Relaxed structures from a DFT study of these cases:
- the reaction Mg* + pyridine(g) → Mg(py)* (py = pyridine) at a top Mg atom (originally bonded to 5 Cl) on MgCl2(10-14)
- the reaction Mg(py)* + 2 Cl* → Mg vacancy + MgCl2(py)(g) (py = pyridine) at a top Mg atom (originally bonded to 5 Cl) on MgCl2(10-14)
- the reaction Mg* + 2 Cl* → Mg vacancy + MgCl2(g) at a top Mg atom (originally bonded to 5 Cl) on MgCl2(10-14)
- the reaction Mg* + 2 Cl* + pyridine(g) → Mg vacancy + MgCl2(py)(g) (py = pyridine) at a top Mg atom (originally bonded to 5 Cl) on MgCl2(10-14)
- the etch reaction MgCl2(s) + pyridine(g) → MgCl2(py)(g) (py = pyridine) of bulk MgCl2 (R-3m)
- a top Mg atom (originally bonded to 5 Cl) carrying 1 py (py = pyridine) on MgCl2(10-14)

They can include metastable forms and reference structures, such as a clean host or a free molecule. Learned potentials proposed many of the starting structures, and made any amorphous part.

A slab (C5Cl48H5Mg24N), relaxed in r2SCAN+rVV10 with the first 18 atoms held:
83
Lattice="13.0282 0 0 -5.1109 11.9838 0 0 0 27.5" pbc="T T F"
Cl 9.892 1.832 6.002
Cl 6.869 3.83 6.003
Cl 3.846 5.826 6.003
Cl 0.823 7.823 6.002
Cl -2.2 9.82 6
Cl 7.805 11.818 6
Cl 5.068 1.102 6.438
Cl 2.045 3.099 6.439
Cl -0.978 5.096 6.438
Cl 9.027 7.093 6.437
Cl 6.004 9.091 6.437
Cl 2.981 11.088 6.437
Mg 7.574 1.609 6.532
Mg 4.551 3.606 6.533
Mg 1.528 5.603 6.533
Mg -1.496 7.6 6.531
Mg 8.51 9.597 6.531
Mg 5.486 11.595 6.531
Mg 4.963 0.939 8.918
Mg 1.929 2.927 8.918
Mg -1.09 4.926 8.925
Mg 8.914 6.92 8.917
Mg 5.896 8.931 8.917
Mg 2.876 10.93 8.921
Cl 2.513 0.506 8.965
Cl 7.436 1.394 8.961
Cl -0.527 2.504 8.986
Cl 4.405 3.387 8.956
Cl 9.489 4.494 8.985
Cl 1.381 5.381 8.957
Cl 6.458 6.507 8.965
Cl -1.642 7.378 8.956
Cl 3.442 8.506 8.97
Cl 8.367 9.378 8.955
Cl 0.424 10.5 8.97
Cl 5.344 11.384 8.96
Cl 4.901 0.842 11.436
Cl 1.88 2.835 11.426
Cl 6.937 3.97 11.433
Cl -1.145 4.844 11.445
Cl 3.917 5.964 11.444
Cl 8.849 6.838 11.426
Cl 0.908 7.951 11.45
Cl 5.831 8.835 11.435
Cl -2.101 9.939 11.444
Cl 2.81 10.831 11.439
Cl 7.909 11.935 11.434
Mg 2.452 0.417 11.48
Mg -0.591 2.409 11.505
Mg 9.425 4.398 11.504
Mg 6.4 6.416 11.479
Mg 3.382 8.418 11.482
Mg 0.366 10.41 11.482
Cl 9.992 1.981 11.628
Mg 6.796 3.747 13.848
Mg 7.759 11.718 13.848
Mg 3.778 5.739 13.861
Mg 0.768 7.739 13.865
Mg -2.252 9.723 13.861
Cl 2.363 0.227 13.969
Cl -0.545 2.241 13.972
Cl 9.253 4.376 13.972
Cl 6.26 6.26 13.968
Cl 3.262 8.243 13.976
Cl 0.253 10.231 13.976
Mg 9.909 1.855 14.198
Cl 7.494 1.539 14.363
Cl 4.476 3.525 14.412
Cl 8.465 9.496 14.412
Cl 5.453 11.493 14.363
Cl 1.462 5.524 14.45
Cl -1.541 7.509 14.451
H 11.302 3.974 15.996
N 10.181 2.267 16.303
C 10.874 3.324 16.75
H 9.082 0.596 16.797
C 9.634 1.437 17.201
C 11.046 3.586 18.098
H -1.413 4.453 18.406
C 9.759 1.628 18.567
C 10.478 2.723 19.024
H 9.299 0.928 19.251
H 10.594 2.9 20.087

A slab (C5Cl48H5Mg24N), relaxed in r2SCAN+rVV10 with the first 18 atoms held:
83
Lattice="13.0282 0 0 -5.1109 11.9838 0 0 0 27.5" pbc="T T F"
Cl 9.892 1.832 6.002
Cl 6.869 3.83 6.003
Cl 3.846 5.826 6.003
Cl 0.823 7.823 6.002
Cl -2.2 9.82 6
Cl 7.805 11.818 6
Cl 5.068 1.102 6.438
Cl 2.045 3.099 6.439
Cl -0.978 5.096 6.438
Cl 9.027 7.093 6.437
Cl 6.004 9.091 6.437
Cl 2.981 11.088 6.437
Mg 7.574 1.609 6.532
Mg 4.551 3.606 6.533
Mg 1.528 5.603 6.533
Mg -1.496 7.6 6.531
Mg 8.51 9.597 6.531
Mg 5.486 11.595 6.531
Mg 4.963 0.94 8.917
Mg 1.926 2.927 8.919
Mg -1.093 4.926 8.928
Mg 8.918 6.916 8.92
Mg 5.897 8.933 8.915
Mg 2.876 10.929 8.92
Cl 2.511 0.507 8.961
Cl 7.435 1.394 8.96
Cl -0.531 2.504 8.984
Cl 4.402 3.387 8.957
Cl 9.492 4.493 8.995
Cl 1.379 5.38 8.958
Cl 6.462 6.51 8.96
Cl -1.64 7.378 8.957
Cl 3.444 8.505 8.966
Cl 8.368 9.376 8.955
Cl 0.424 10.501 8.968
Cl 5.344 11.385 8.959
Cl 4.895 0.842 11.434
Cl 1.87 2.829 11.43
Cl 6.942 3.976 11.406
Cl 3.921 5.96 11.438
Cl 8.854 6.832 11.434
Cl 0.909 7.95 11.442
Cl 5.831 8.837 11.433
Cl -2.102 9.94 11.433
Cl 2.811 10.828 11.436
Cl 7.901 11.932 11.423
Mg 2.447 0.414 11.473
Mg -0.605 2.405 11.501
Mg 9.433 4.391 11.53
Cl -1.145 4.842 11.452
Mg 6.404 6.421 11.47
Mg 3.381 8.415 11.478
Mg 0.368 10.409 11.48
Cl 9.989 1.977 11.649
Mg 6.789 3.74 13.802
Mg -2.253 9.707 13.846
Mg 7.754 11.693 13.827
Mg 3.782 5.742 13.856
Mg 0.767 7.729 13.858
Cl 2.349 0.217 13.965
Cl -0.566 2.235 13.973
Cl 9.234 4.344 14.015
Cl 6.264 6.255 13.953
Cl 3.263 8.241 13.97
Cl 0.248 10.225 13.971
Cl 7.467 1.5 14.236
Mg 9.891 1.831 14.265
Cl 4.488 3.529 14.436
Cl 1.471 5.514 14.43
Cl -1.544 7.495 14.418
Cl 8.464 9.474 14.388
Cl 5.474 11.486 14.423
N 10.037 2.203 16.428
H 12.089 2 16.481
H 7.997 2.427 16.594
C 11.209 2.196 17.079
C 8.93 2.452 17.143
C 11.319 2.439 18.438
C 8.952 2.707 18.504
H -0.733 2.424 18.905
H 8.025 2.903 19.025
C 10.17 2.703 19.167
H 10.222 2.901 20.23

A molecule (C5Cl2H5MgN), relaxed in r2SCAN+rVV10:
14
C5Cl2H5MgN
Mg 1.315 -2.373 0.711
Cl 3.29 -1.799 1.538
Cl -0.047 -4.05 0.215
N 0.328 -0.593 0.177
C -0.904 -0.628 -0.355
C -1.584 0.521 -0.718
C -0.97 1.751 -0.525
C 0.304 1.789 0.025
C 0.921 0.597 0.364
H -1.332 -1.617 -0.482
H -2.576 0.447 -1.143
H -1.477 2.667 -0.799
H 0.818 2.726 0.193
H 1.914 0.563 0.797
